Relaxed surfaces of Ti2SiO5 (I41/amd)

Miller indices refer to the conventional cell with roughly a = 5.4 Å, c = 12.6 Å. A slab's termination, or an adsorbate's site, needn't be the most stable one. Unless it was free, the lattice is the bulk crystal's, which may come from another functional.

A (001) slab with H2O added as an adsorbate (2 H, 41 O, 8 Si and 16 Ti atoms), relaxed in r2SCAN+U with the first 18 atoms held:
67
Lattice="5.3572 5.3992 0 -5.4406 5.3992 0 0 0 27.602" pbc="T T F"
Ti 0.144 2.718 6.597
O -4.198 4.191 6.59
O 1.201 4.191 6.589
Ti 0.102 8.118 6.597
O 1.298 1.328 6.691
O 1.256 6.727 6.69
Si -4.105 5.419 7.628
Si 1.294 5.419 7.627
O -1.241 2.688 7.794
O -1.282 8.087 7.794
O -2.729 5.374 8.5
O 2.67 5.375 8.5
O -5.406 5.4 8.623
O -0.007 5.4 8.623
Ti -1.411 4.051 9.331
Ti 3.988 4.052 9.331
Ti -1.434 6.721 9.333
Ti 3.965 6.721 9.333
O 2.586 2.68 9.961
O 2.544 8.08 9.961
O -0.119 2.697 10.168
O -0.161 8.097 10.169
Si 1.3 2.688 10.944
O -1.418 5.391 10.928
O 3.979 5.39 10.929
Si 1.259 8.089 10.945
O -4.038 4.036 11.849
O 1.358 4.033 11.849
O -4.103 6.74 11.85
O 1.298 6.74 11.846
Ti -5.427 5.389 12.55
Ti -0.027 5.388 12.547
Ti -2.727 5.39 12.557
Ti 2.67 5.386 12.556
O -1.343 4.035 13.247
O -1.393 6.74 13.257
O 3.992 6.74 13.253
O -1.379 9.436 13.253
Si -1.403 2.69 14.153
O -4.11 5.383 14.182
O 1.287 5.388 14.18
Si -1.442 8.089 14.158
O 2.571 2.693 14.913
O 2.54 8.101 14.94
O -0.115 2.686 15.127
O -0.158 8.093 15.148
Ti 1.305 1.346 15.769
Ti 1.281 4.057 15.781
Ti 1.253 6.733 15.768
Ti 1.253 9.463 15.776
O -2.722 5.413 16.526
O 2.678 5.439 16.518
O -0.045 5.425 16.608
O -0.077 10.754 16.613
O 1.433 2.728 17.264
O 1.435 8.081 17.321
Si 3.988 5.302 17.479
Si -1.405 5.384 17.5
Ti -2.501 2.592 18.443
O -1.425 4.03 18.396
O 3.858 3.987 18.383
O 4.024 6.547 18.544
O -1.485 6.569 18.587
Ti -2.706 7.944 18.621
H 0.221 1.451 19.204
O 1.091 1.578 19.67
H -4.317 6.352 20.396

A (001) slab with H2O added as an adsorbate (2 H, 41 O, 8 Si and 16 Ti atoms), relaxed in r2SCAN+U with the first 18 atoms held:
67
Lattice="5.3572 5.3992 0 -5.4406 5.3992 0 0 0 27.602" pbc="T T F"
Ti 0.144 2.718 6.597
O -4.198 4.191 6.59
O 1.201 4.191 6.589
Ti 0.102 8.118 6.597
O 1.298 1.328 6.691
O 1.256 6.727 6.69
Si -4.105 5.419 7.628
Si 1.294 5.419 7.627
O -1.241 2.688 7.794
O -1.282 8.087 7.794
O -2.729 5.374 8.5
O 2.67 5.375 8.5
O -5.406 5.4 8.623
O -0.007 5.4 8.623
Ti -1.411 4.051 9.331
Ti 3.988 4.052 9.331
Ti -1.434 6.721 9.333
Ti 3.965 6.721 9.333
O 2.587 2.679 9.959
O 2.543 8.078 9.961
O -0.119 2.698 10.168
O -0.162 8.097 10.168
Si 1.301 2.687 10.943
O -1.413 5.379 10.931
O 3.979 5.401 10.927
Si 1.257 8.086 10.943
O 1.363 4.033 11.848
O -4.101 6.733 11.84
O 1.292 6.739 11.848
O -4.038 4.029 11.852
Ti -5.426 5.391 12.546
Ti -2.725 5.375 12.555
Ti -0.023 5.382 12.554
Ti 2.67 5.396 12.556
O -1.426 6.737 13.245
O -1.398 9.436 13.228
O -1.347 1.341 13.269
O -1.31 4.032 13.282
Si -1.427 8.092 14.133
Si -1.354 2.682 14.182
O -4.103 5.399 14.172
O 1.304 5.379 14.179
O 2.65 2.719 15.009
O -0.088 8.085 15.025
O 2.602 8.101 14.982
O -0.052 2.644 15.156
Ti 1.319 4.061 15.795
Ti -4.067 6.687 15.765
Ti 1.267 6.744 15.767
Ti 1.279 9.411 15.767
O -2.691 5.377 16.498
O 2.708 5.46 16.494
O -0.018 5.332 16.591
O -0.045 10.728 16.597
O 1.27 8.037 17.269
O 1.49 2.646 17.384
Si 4.022 5.426 17.438
Si -1.378 5.41 17.493
H -0.381 1.981 18.134
O -1.207 1.476 18.264
O -1.439 6.848 18.258
O 3.796 4.272 18.531
Ti -2.766 2.879 18.591
O -1.431 4.235 18.577
Ti -2.635 8.124 18.642
O 2.064 2.475 20.274
H -2.975 7.478 21.049

A (001) slab with H2O added as an adsorbate (2 H, 41 O, 8 Si and 16 Ti atoms), relaxed in r2SCAN+U with the first 18 atoms held:
67
Lattice="5.3572 5.3992 0 -5.4406 5.3992 0 0 0 27.602" pbc="T T F"
Ti 0.144 2.718 6.597
O -4.198 4.191 6.59
O 1.201 4.191 6.589
Ti 0.102 8.118 6.597
O 1.298 1.328 6.691
O 1.256 6.727 6.69
Si -4.105 5.419 7.628
Si 1.294 5.419 7.627
O -1.241 2.688 7.794
O -1.282 8.087 7.794
O -2.729 5.374 8.5
O 2.67 5.375 8.5
O -5.406 5.4 8.623
O -0.007 5.4 8.623
Ti -1.411 4.051 9.331
Ti 3.988 4.052 9.331
Ti -1.434 6.721 9.333
Ti 3.965 6.721 9.333
O 2.586 2.679 9.962
O 2.544 8.08 9.961
O -0.12 2.697 10.168
O -0.161 8.097 10.169
Si 1.299 2.688 10.945
O -1.418 5.392 10.928
O 3.98 5.388 10.928
Si 1.259 8.089 10.945
O -4.038 4.036 11.848
O 1.358 4.034 11.848
O -4.104 6.74 11.85
O 1.298 6.74 11.847
Ti -5.426 5.387 12.549
Ti -0.028 5.388 12.548
Ti -2.726 5.39 12.557
Ti 2.669 5.386 12.556
O -1.343 4.034 13.247
O -1.394 6.739 13.26
O 3.991 6.739 13.252
O -1.378 9.435 13.254
Si -1.402 2.689 14.152
O -4.106 5.384 14.181
O 1.283 5.389 14.18
Si -1.441 8.089 14.161
O 2.575 2.696 14.921
O 2.542 8.101 14.941
O -0.112 2.685 15.123
O -0.155 8.09 15.148
Ti 1.307 1.342 15.767
Ti 1.28 4.058 15.78
Ti 1.254 6.73 15.77
Ti 1.255 9.461 15.776
O -2.719 5.41 16.528
O 2.679 5.435 16.518
O -0.044 5.422 16.614
O -0.075 10.752 16.604
O 1.427 2.725 17.267
O 1.439 8.074 17.321
Si 3.992 5.289 17.478
Si -1.405 5.378 17.507
Ti -2.496 2.578 18.443
O -1.423 4.019 18.394
O 3.876 3.966 18.368
O 4.026 6.533 18.546
O -1.491 6.556 18.6
Ti -2.709 7.937 18.608
H 0.237 1.436 19.218
O 1.107 1.553 19.682
H -4.237 6.222 20.297

A (001) slab with NH3 added as an adsorbate (3 H, 1 N, 40 O, 8 Si and 16 Ti atoms), relaxed in r2SCAN+U with the first 18 atoms held:
68
Lattice="5.3572 5.3992 0 -5.4406 5.3992 0 0 0 27.602" pbc="T T F"
Ti 0.144 2.718 6.597
O -4.198 4.191 6.59
O 1.201 4.191 6.589
Ti 0.102 8.118 6.597
O 1.298 1.328 6.691
O 1.256 6.727 6.69
Si -4.105 5.419 7.628
Si 1.294 5.419 7.627
O -1.241 2.688 7.794
O -1.282 8.087 7.794
O -2.729 5.374 8.5
O 2.67 5.375 8.5
O -5.406 5.4 8.623
O -0.007 5.4 8.623
Ti -1.411 4.051 9.331
Ti 3.988 4.052 9.331
Ti -1.434 6.721 9.333
Ti 3.965 6.721 9.333
O 2.586 2.682 9.96
O 2.544 8.078 9.962
O -0.119 2.698 10.168
O -0.161 8.095 10.169
Si 1.3 2.689 10.944
O -1.418 5.388 10.928
O 3.98 5.39 10.929
Si 1.258 8.086 10.945
O -4.04 4.035 11.847
O -4.103 6.74 11.845
O 1.296 6.737 11.848
O 1.362 4.032 11.853
Ti -5.43 5.39 12.549
Ti -0.027 5.385 12.547
Ti -2.733 5.388 12.552
Ti 2.675 5.385 12.56
O -1.404 6.736 13.247
O -1.343 4.036 13.251
O 3.994 6.741 13.26
O -1.375 9.432 13.255
Si -1.404 2.693 14.159
O -4.141 5.386 14.176
O 1.301 5.396 14.185
Si -1.443 8.082 14.153
O 2.568 2.699 14.904
O 2.536 8.098 14.941
O -0.117 2.688 15.137
O -0.16 8.058 15.143
Ti 1.297 1.322 15.772
Ti 1.3 4.031 15.778
Ti 1.271 6.707 15.773
Ti 1.227 9.443 15.767
O -2.712 5.375 16.461
O -0.025 5.365 16.61
O 2.687 5.406 16.554
O -0.078 10.725 16.649
O 1.453 2.64 17.261
O 1.427 8.085 17.317
Si -1.417 5.504 17.446
Si 4 5.44 17.535
O -1.457 6.884 18.251
O -1.322 1.434 18.38
Ti -2.514 2.803 18.44
Ti 2.769 2.825 18.602
O -1.5 4.325 18.574
O 3.859 4.311 18.68
H 0.369 3.866 19.543
H 0.429 2.283 19.745
N 0.976 3.129 19.91
H 1.056 3.258 20.912

A (001) slab with NH3 added as an adsorbate (3 H, 1 N, 40 O, 8 Si and 16 Ti atoms, net moment 2 μB), relaxed in r2SCAN+U with the first 18 atoms held:
68
Lattice="5.3572 5.3992 0 -5.4406 5.3992 0 0 0 27.602" pbc="T T F"
Ti 0.144 2.718 6.597
O -4.198 4.191 6.59
O 1.201 4.191 6.589
Ti 0.102 8.118 6.597
O 1.298 1.328 6.691
O 1.256 6.727 6.69
Si -4.105 5.419 7.628
Si 1.294 5.419 7.627
O -1.241 2.688 7.794
O -1.282 8.087 7.794
O -2.729 5.374 8.5
O 2.67 5.375 8.5
O -5.406 5.4 8.623
O -0.007 5.4 8.623
Ti -1.411 4.051 9.331
Ti 3.988 4.052 9.331
Ti -1.434 6.721 9.333
Ti 3.965 6.721 9.333
O 2.587 2.682 9.958
O 2.544 8.077 9.967
O -0.118 2.699 10.167
O -0.162 8.095 10.169
Si 1.301 2.69 10.942
O -1.413 5.374 10.929
O 3.976 5.405 10.927
Si 1.256 8.085 10.948
O -4.1 6.736 11.837
O -4.044 4.031 11.854
O 1.362 4.034 11.85
O 1.29 6.74 11.857
Ti -5.429 5.398 12.545
Ti -2.729 5.377 12.55
Ti -0.026 5.377 12.554
Ti 2.671 5.397 12.561
O -1.417 6.736 13.225
O -1.393 9.436 13.22
O -1.352 1.343 13.278
O -1.328 4.034 13.278
Si -1.442 8.088 14.119
Si -1.378 2.688 14.189
O -4.117 5.408 14.172
O 1.313 5.369 14.196
O 2.602 2.705 14.932
O -0.128 8.084 15.048
O 2.566 8.096 14.972
O -0.079 2.676 15.16
Ti -4.093 6.701 15.747
Ti 1.303 4.08 15.78
Ti 1.243 6.763 15.802
Ti 1.253 9.418 15.777
O -2.713 5.36 16.508
O -0.038 5.377 16.61
O 2.679 5.492 16.599
O -0.066 10.745 16.612
O 1.534 2.681 17.298
O 1.212 8.085 17.288
Si 4.021 5.336 17.489
Si -1.403 5.363 17.503
O -1.533 6.71 18.409
O -1.212 1.269 18.503
Ti -2.667 2.747 18.456
O -1.409 4.135 18.533
O 3.826 4.105 18.494
Ti -2.705 8.038 18.642
H -0.333 1.54 18.815
N 1.636 2.421 20.2
H 0.926 3.103 20.443
H -3.557 7.288 21.023

A (001) slab with NH3 added as an adsorbate (3 H, 1 N, 40 O, 8 Si and 16 Ti atoms), relaxed in r2SCAN+U with the first 18 atoms held:
68
Lattice="5.3572 5.3992 0 -5.4406 5.3992 0 0 0 27.602" pbc="T T F"
Ti 0.144 2.718 6.597
O -4.198 4.191 6.59
O 1.201 4.191 6.589
Ti 0.102 8.118 6.597
O 1.298 1.328 6.691
O 1.256 6.727 6.69
Si -4.105 5.419 7.628
Si 1.294 5.419 7.627
O -1.241 2.688 7.794
O -1.282 8.087 7.794
O -2.729 5.374 8.5
O 2.67 5.375 8.5
O -5.406 5.4 8.623
O -0.007 5.4 8.623
Ti -1.411 4.051 9.331
Ti 3.988 4.052 9.331
Ti -1.434 6.721 9.333
Ti 3.965 6.721 9.333
O 2.586 2.682 9.961
O 2.544 8.078 9.962
O -0.119 2.699 10.168
O -0.161 8.096 10.169
Si 1.3 2.69 10.945
O -1.418 5.388 10.928
O 3.98 5.39 10.929
Si 1.258 8.086 10.945
O -4.04 4.035 11.846
O -4.103 6.741 11.846
O 1.296 6.738 11.848
O 1.362 4.033 11.853
Ti -5.43 5.39 12.549
Ti -0.027 5.386 12.548
Ti -2.733 5.389 12.552
Ti 2.675 5.386 12.56
O -1.404 6.736 13.248
O -1.343 4.036 13.25
O 3.993 6.741 13.26
O -1.375 9.432 13.255
Si -1.404 2.693 14.159
O -4.142 5.386 14.176
O 1.299 5.396 14.185
Si -1.444 8.082 14.153
O 2.568 2.7 14.904
O 2.536 8.098 14.941
O -0.117 2.688 15.137
O -0.161 8.059 15.144
Ti 1.296 1.322 15.772
Ti 1.299 4.032 15.777
Ti 1.271 6.707 15.773
Ti 1.227 9.443 15.767
O -2.712 5.375 16.462
O -0.025 5.364 16.61
O 2.686 5.407 16.552
O -0.078 10.725 16.649
O 1.454 2.64 17.261
O 1.426 8.086 17.316
Si -1.417 5.505 17.447
Si 3.999 5.44 17.534
O -1.456 6.887 18.249
O -1.325 1.434 18.378
Ti -2.516 2.803 18.44
Ti 2.766 2.825 18.602
O -1.5 4.327 18.576
O 3.857 4.311 18.679
H 0.364 3.878 19.514
H 0.437 2.306 19.797
N 0.979 3.163 19.911
H 1.072 3.343 20.903

A (001) slab (40 O, 8 Si and 16 Ti atoms), relaxed in r2SCAN+U with the first 18 atoms held:
64
Lattice="5.3572 5.3992 0 -5.4406 5.3992 0 0 0 27.602" pbc="T T F"
Ti 0.144 2.718 6.597
O -4.198 4.191 6.59
O 1.201 4.191 6.589
Ti 0.102 8.118 6.597
O 1.298 1.328 6.691
O 1.256 6.727 6.69
Si -4.105 5.419 7.628
Si 1.294 5.419 7.627
O -1.241 2.688 7.794
O -1.282 8.087 7.794
O -2.729 5.374 8.5
O 2.67 5.375 8.5
O -5.406 5.4 8.623
O -0.007 5.4 8.623
Ti -1.411 4.051 9.331
Ti 3.988 4.052 9.331
Ti -1.434 6.721 9.333
Ti 3.965 6.721 9.333
O 2.586 2.68 9.96
O 2.544 8.079 9.961
O -0.12 2.697 10.168
O -0.161 8.097 10.169
Si 1.3 2.688 10.944
O -1.418 5.389 10.929
O 3.98 5.39 10.929
Si 1.258 8.087 10.944
O -4.039 4.034 11.849
O 1.361 4.034 11.849
O -4.103 6.739 11.846
O 1.296 6.738 11.846
Ti -5.428 5.387 12.549
Ti -0.028 5.387 12.548
Ti -2.729 5.387 12.556
Ti 2.671 5.387 12.556
O -1.339 4.034 13.255
O -1.403 6.738 13.258
O 3.996 6.738 13.259
O -1.381 9.432 13.256
Si -1.399 2.688 14.16
O -4.12 5.39 14.176
O 1.281 5.389 14.176
Si -1.441 8.087 14.16
O 2.579 2.697 14.936
O 2.538 8.097 14.936
O -0.114 2.681 15.145
O -0.155 8.079 15.144
Ti 1.307 1.323 15.772
Ti 1.289 4.052 15.773
Ti 1.266 6.722 15.771
Ti 1.246 9.451 15.773
O -2.706 5.402 16.48
O 2.694 5.402 16.482
O -0.029 5.373 16.605
O -0.071 10.773 16.607
O 1.46 2.69 17.311
O 1.418 8.089 17.311
Si -1.406 5.417 17.476
Si 3.994 5.417 17.478
O -1.445 6.722 18.418
O 3.955 6.722 18.42
Ti -2.556 2.715 18.509
O -1.499 4.186 18.513
O 3.9 4.186 18.514
Ti -2.598 8.113 18.51
